Relaxed crystal structures

Al19CrO30 (P1), relaxed in r2SCAN+U:
{"group": "P1", "cell": {"a": 4.771, "b": 5.141, "c": 19.774, "alpha": 85.64, "beta": 89.98, "gamma": 62.36}, "sites": [["Al", "1a", 0, 0, 0], ["Al", "1a", 0.0115, 0.9723, 0.857], ["Al", "1a", 0.0989, 0.7982, 0.2991], ["Al", "1a", 0.1137, 0.7684, 0.1588], ["Al", "1a", 0.1986, 0.598, 0.5979], ["Al", "1a", 0.2134, 0.5687, 0.4576], ["Al", "1a", 0.3126, 0.3681, 0.7563], ["Al", "1a", 0.3985, 0.1983, 0.1996], ["Al", "1a", 0.4147, 0.1693, 0.0596], ["Al", "1a", 0.4987, 0.9982, 0.4982], ["Al", "1a", 0.5133, 0.9687, 0.358], ["Al", "1a", 0.598, 0.8002, 0.7969], ["Al", "1a", 0.6133, 0.7686, 0.6566], ["Al", "1a", 0.6987, 0.5982, 0.0997], ["Al", "1a", 0.716, 0.5701, 0.9592], ["Al", "1a", 0.7986, 0.3982, 0.3987], ["Al", "1a", 0.8136, 0.3687, 0.2584], ["Al", "1a", 0.8985, 0.1979, 0.6976], ["Al", "1a", 0.9132, 0.1686, 0.5572], ["Cr", "1a", 0.2967, 0.4056, 0.8981], ["O", "1a", 0.0496, 0.2835, 0.478], ["O", "1a", 0.0724, 0.5447, 0.2403], ["O", "1a", 0.0786, 0.1446, 0.3398], ["O", "1a", 0.1331, 0.4225, 0.1184], ["O", "1a", 0.14, 0.022, 0.2178], ["O", "1a", 0.1581, 0.285, 0.9822], ["O", "1a", 0.2508, 0.8826, 0.0796], ["O", "1a", 0.2702, 0.1395, 0.8358], ["O", "1a", 0.2829, 0.7521, 0.9401], ["O", "1a", 0.3335, 0.0226, 0.715], ["O", "1a", 0.3384, 0.6253, 0.8142], ["O", "1a", 0.3621, 0.8833, 0.5774], ["O", "1a", 0.45, 0.483, 0.6772], ["O", "1a", 0.4723, 0.7446, 0.4394], ["O", "1a", 0.4785, 0.3444, 0.539], ["O", "1a", 0.5336, 0.6222, 0.3173], ["O", "1a", 0.5397, 0.2222, 0.4169], ["O", "1a", 0.5626, 0.4833, 0.1791], ["O", "1a", 0.6498, 0.0835, 0.2788], ["O", "1a", 0.6699, 0.3468, 0.0406], ["O", "1a", 0.6788, 0.945, 0.1405], ["O", "1a", 0.7408, 0.8243, 0.0179], ["O", "1a", 0.7509, 0.2208, 0.9178], ["O", "1a", 0.7611, 0.0844, 0.7772], ["O", "1a", 0.84, 0.6934, 0.8781], ["O", "1a", 0.8725, 0.9444, 0.6387], ["O", "1a", 0.878, 0.5453, 0.7384], ["O", "1a", 0.9334, 0.8222, 0.5165], ["O", "1a", 0.9393, 0.4225, 0.6161], ["O", "1a", 0.9622, 0.6835, 0.3784]]}

Be4Al7CrO16 (Pm), relaxed in r2SCAN+U:
{"group": "Pm", "cell": {"a": 9.475, "b": 5.499, "c": 4.436, "beta": 90.01}, "sites": [["Cr", "1a", 0.2685, 0, 0.9984], ["Al", "1b", 0.2277, 0.5, 0.4972], ["Al", "1b", 0.727, 0.5, 0.0048], ["Al", "1a", 0.772, 0, 0.506], ["Al", "2c", -0.0031, 0.251, 0.0003], ["Al", "2c", 0.5018, 0.2508, 0.498], ["Be", "1a", 0.0881, 0, 0.4328], ["Be", "1b", 0.4095, 0.5, 0.9295], ["Be", "1b", 0.9067, 0.5, 0.5671], ["Be", "1a", 0.5943, 0, 0.067], ["O", "1a", 0.0827, 0, 0.7847], ["O", "1b", 0.4108, 0.5, 0.2821], ["O", "1b", 0.9079, 0.5, 0.2133], ["O", "1a", 0.5914, 0, 0.7135], ["O", "1a", 0.439, 0, 0.2454], ["O", "1b", 0.0655, 0.5, 0.7433], ["O", "1b", 0.568, 0.5, 0.7569], ["O", "1a", 0.9314, 0, 0.2584], ["O", "2c", 0.1581, 0.2379, 0.262], ["O", "2c", 0.3385, 0.2716, 0.7478], ["O", "2c", 0.836, 0.2666, 0.7426], ["O", "2c", 0.6644, 0.2346, 0.2426]]}

Be11CrO12 (P42/mmc), relaxed in r2SCAN+U:
{"group": "P4_2/mmc", "cell": {"a": 2.704, "c": 47.197}, "sites": [["Cr", "2a", 0, 0, 0], ["O", "4i", 0, 0.5, 0.0304], ["Be", "4h", 0.5, 0.5, 0.0502], ["O", "4i", 0.5, 0, 0.0702], ["Be", "4g", 0, 0, 0.0902], ["O", "4i", 0, 0.5, 0.1101], ["Be", "4h", 0.5, 0.5, 0.1301], ["O", "4i", 0.5, 0, 0.1501], ["Be", "4g", 0, 0, 0.1701], ["O", "4i", 0, 0.5, 0.1901], ["Be", "4h", 0.5, 0.5, 0.21], ["O", "4i", 0.5, 0, 0.23], ["Be", "2e", 0, 0, 0.25]]}

Be18Al3CrO24 (P-31m), relaxed in r2SCAN+U:
{"group": "P-31m", "cell": {"a": 4.708, "c": 17.791}, "sites": [["Al", "1a", 0, 0, 0], ["Al", "2c", "1/3", "2/3", 0], ["Cr", "1b", 0, 0, 0.5], ["O", "6k", 0.3334, 0, 0.0565], ["Be", "6k", 0.3334, 0, 0.1482], ["O", "6k", 0.6672, 0, 0.1781], ["Be", "6k", 0.6675, 0, 0.2703], ["O", "6k", 0.3368, 0, 0.3005], ["Be", "6k", 0.3453, 0, 0.3927], ["O", "6k", 0.6823, 0, 0.4232]]}

Be15CrO16 (P-4m2), relaxed in r2SCAN+U:
{"group": "P-4m2", "cell": {"a": 2.699, "c": 62.366}, "sites": [["O", "1a", 0, 0, 0], ["Cr", "2g", 0, 0.5, 0.0228], ["O", "2e", 0, 0, 0.0458], ["Be", "2g", 0.5, 0, 0.0608], ["O", "2f", 0.5, 0.5, 0.0759], ["Be", "2g", 0, 0.5, 0.0911], ["O", "2e", 0, 0, 0.1062], ["Be", "2g", 0.5, 0, 0.1214], ["O", "2f", 0.5, 0.5, 0.1365], ["Be", "2g", 0, 0.5, 0.1517], ["O", "2e", 0, 0, 0.1668], ["Be", "2g", 0.5, 0, 0.182], ["O", "2f", 0.5, 0.5, 0.1971], ["Be", "2g", 0, 0.5, 0.2122], ["O", "2e", 0, 0, 0.2274], ["Be", "2g", 0.5, 0, 0.2425], ["O", "2f", 0.5, 0.5, 0.2577], ["Be", "2g", 0, 0.5, 0.2728], ["O", "2e", 0, 0, 0.288], ["Be", "2g", 0.5, 0, 0.3031], ["O", "2f", 0.5, 0.5, 0.3183], ["Be", "2g", 0, 0.5, 0.3334], ["O", "2e", 0, 0, 0.3485], ["Be", "2g", 0.5, 0, 0.3637], ["O", "2f", 0.5, 0.5, 0.3788], ["Be", "2g", 0, 0.5, 0.394], ["O", "2e", 0, 0, 0.4091], ["Be", "2g", 0.5, 0, 0.4243], ["O", "2f", 0.5, 0.5, 0.4394], ["Be", "2g", 0, 0.5, 0.4546], ["O", "2e", 0, 0, 0.4697], ["Be", "2g", 0.5, 0, 0.4849], ["O", "1c", 0.5, 0.5, 0.5]]}

Be15Cr2O18 (P-31m), relaxed in r2SCAN+U:
{"group": "P-31m", "cell": {"a": 4.713, "c": 26.736}, "sites": [["Cr", "1a", 0, 0, 0], ["Cr", "2c", "1/3", "2/3", 0], ["Cr", "1b", 0, 0, 0.5], ["O", "6k", 0.3348, 0, 0.0424], ["Be", "6k", 0.3337, 0, 0.1032], ["O", "6k", 0.6668, 0, 0.123], ["Be", "6k", 0.6667, 0, 0.1843], ["O", "6k", 0.3334, 0, 0.2044], ["Be", "6k", 0.3334, 0, 0.2658], ["O", "6k", 0.6672, 0, 0.2859], ["Be", "6k", 0.6675, 0, 0.3472], ["O", "6k", 0.3368, 0, 0.3673], ["Be", "6k", 0.3453, 0, 0.4287], ["O", "6k", 0.6824, 0, 0.4489]]}

Be19CrO20 (P42/mmc), relaxed in r2SCAN+U:
{"group": "P4_2/mmc", "cell": {"a": 2.696, "c": 77.566}, "sites": [["Cr", "2a", 0, 0, 0], ["O", "4i", 0, 0.5, 0.0185], ["Be", "4h", 0.5, 0.5, 0.0306], ["O", "4i", 0.5, 0, 0.0428], ["Be", "4g", 0, 0, 0.055], ["O", "4i", 0, 0.5, 0.0672], ["Be", "4h", 0.5, 0.5, 0.0794], ["O", "4i", 0.5, 0, 0.0915], ["Be", "4g", 0, 0, 0.1037], ["O", "4i", 0, 0.5, 0.1159], ["Be", "4h", 0.5, 0.5, 0.1281], ["O", "4i", 0.5, 0, 0.1403], ["Be", "4g", 0, 0, 0.1525], ["O", "4i", 0, 0.5, 0.1647], ["Be", "4h", 0.5, 0.5, 0.1769], ["O", "4i", 0.5, 0, 0.1891], ["Be", "4g", 0, 0, 0.2012], ["O", "4i", 0, 0.5, 0.2134], ["Be", "4h", 0.5, 0.5, 0.2256], ["O", "4i", 0.5, 0, 0.2378], ["Be", "2e", 0, 0, 0.25]]}

Be23CrO24 (P3m1), relaxed in r2SCAN+U:
{"group": "P3m1", "cell": {"a": 5.449, "c": 13.271}, "sites": [["Cr", "1a", 0, 0, 0.0076], ["Be", "1a", 0, 0, 0.3353], ["Be", "1a", 0, 0, 0.666], ["Be", "3d", 0.4977, 0.5023, -0.0037], ["Be", "3d", 0.5002, 0.4998, 0.3371], ["Be", "3d", 0.5006, 0.4994, 0.664], ["O", "1a", 0, 0, 0.1498], ["O", "1a", 0, 0, 0.4602], ["O", "1a", 0, 0, 0.7928], ["O", "3d", 0.4991, 0.5009, 0.127], ["O", "3d", 0.5004, 0.4996, 0.4611], ["O", "3d", 0.5011, 0.4989, 0.7874], ["Be", "1c", "2/3", "1/3", 0.1672], ["Be", "1c", "2/3", "1/3", 0.5007], ["Be", "1c", "2/3", "1/3", 0.8295], ["Be", "3d", 0.17, 0.83, 0.1742], ["Be", "3d", 0.1663, 0.8337, 0.5006], ["Be", "3d", 0.1707, 0.8293, 0.8281], ["O", "1c", "2/3", "1/3", 0.2942], ["O", "1c", "2/3", "1/3", 0.6241], ["O", "1c", "2/3", "1/3", 0.9567], ["O", "3d", 0.1691, 0.8309, 0.2979], ["O", "3d", 0.1661, 0.8339, 0.625], ["O", "3d", 0.1859, 0.8141, 0.95]]}

Be19CrO20 (P-4m2), relaxed in r2SCAN+U:
{"group": "P-4m2", "cell": {"a": 2.696, "c": 77.552}, "sites": [["O", "1a", 0, 0, 0], ["Cr", "2g", 0, 0.5, 0.0183], ["O", "2e", 0, 0, 0.0369], ["Be", "2g", 0.5, 0, 0.0489], ["O", "2f", 0.5, 0.5, 0.0611], ["Be", "2g", 0, 0.5, 0.0733], ["O", "2e", 0, 0, 0.0855], ["Be", "2g", 0.5, 0, 0.0977], ["O", "2f", 0.5, 0.5, 0.1099], ["Be", "2g", 0, 0.5, 0.1221], ["O", "2e", 0, 0, 0.1343], ["Be", "2g", 0.5, 0, 0.1464], ["O", "2f", 0.5, 0.5, 0.1586], ["Be", "2g", 0, 0.5, 0.1708], ["O", "2e", 0, 0, 0.183], ["Be", "2g", 0.5, 0, 0.1952], ["O", "2f", 0.5, 0.5, 0.2074], ["Be", "2g", 0, 0.5, 0.2196], ["O", "2e", 0, 0, 0.2318], ["Be", "2g", 0.5, 0, 0.244], ["O", "2f", 0.5, 0.5, 0.2562], ["Be", "2g", 0, 0.5, 0.2684], ["O", "2e", 0, 0, 0.2805], ["Be", "2g", 0.5, 0, 0.2927], ["O", "2f", 0.5, 0.5, 0.3049], ["Be", "2g", 0, 0.5, 0.3171], ["O", "2e", 0, 0, 0.3293], ["Be", "2g", 0.5, 0, 0.3415], ["O", "2f", 0.5, 0.5, 0.3537], ["Be", "2g", 0, 0.5, 0.3659], ["O", "2e", 0, 0, 0.3781], ["Be", "2g", 0.5, 0, 0.3903], ["O", "2f", 0.5, 0.5, 0.4025], ["Be", "2g", 0, 0.5, 0.4147], ["O", "2e", 0, 0, 0.4268], ["Be", "2g", 0.5, 0, 0.439], ["O", "2f", 0.5, 0.5, 0.4512], ["Be", "2g", 0, 0.5, 0.4634], ["O", "2e", 0, 0, 0.4756], ["Be", "2g", 0.5, 0, 0.4878], ["O", "1c", 0.5, 0.5, 0.5]]}

Be19CrO20 (P-3m1), relaxed in r2SCAN+U:
{"group": "P-3m1", "cell": {"a": 2.703, "c": 89.137}, "sites": [["Cr", "1a", 0, 0, 0], ["Cr", "1b", 0, 0, 0.5], ["O", "2d", "1/3", "2/3", 0.0128], ["Be", "2d", "1/3", "2/3", 0.0311], ["O", "2c", 0, 0, 0.0371], ["Be", "2c", 0, 0, 0.0555], ["O", "2d", "1/3", "2/3", 0.0615], ["Be", "2d", "1/3", "2/3", 0.08], ["O", "2c", 0, 0, 0.086], ["Be", "2c", 0, 0, 0.1045], ["O", "2d", "1/3", "2/3", 0.1105], ["Be", "2d", "1/3", "2/3", 0.1289], ["O", "2c", 0, 0, 0.135], ["Be", "2c", 0, 0, 0.1534], ["O", "2d", "1/3", "2/3", 0.1594], ["Be", "2d", "1/3", "2/3", 0.1779], ["O", "2c", 0, 0, 0.1839], ["Be", "2c", 0, 0, 0.2024], ["O", "2d", "1/3", "2/3", 0.2084], ["Be", "2d", "1/3", "2/3", 0.2268], ["O", "2c", 0, 0, 0.2329], ["Be", "2c", 0, 0, 0.2513], ["O", "2d", "1/3", "2/3", 0.2573], ["Be", "2d", "1/3", "2/3", 0.2758], ["O", "2c", 0, 0, 0.2818], ["Be", "2c", 0, 0, 0.3003], ["O", "2d", "1/3", "2/3", 0.3063], ["Be", "2d", "1/3", "2/3", 0.3247], ["O", "2c", 0, 0, 0.3308], ["Be", "2c", 0, 0, 0.3492], ["O", "2d", "1/3", "2/3", 0.3553], ["Be", "2d", "1/3", "2/3", 0.3737], ["O", "2c", 0, 0, 0.3797], ["Be", "2c", 0, 0, 0.3982], ["O", "2d", "1/3", "2/3", 0.4042], ["Be", "2d", "1/3", "2/3", 0.4226], ["O", "2c", 0, 0, 0.4287], ["Be", "2c", 0, 0, 0.4471], ["O", "2d", "1/3", "2/3", 0.4532], ["Be", "2d", "1/3", "2/3", 0.4716], ["O", "2c", 0, 0, 0.4775]]}
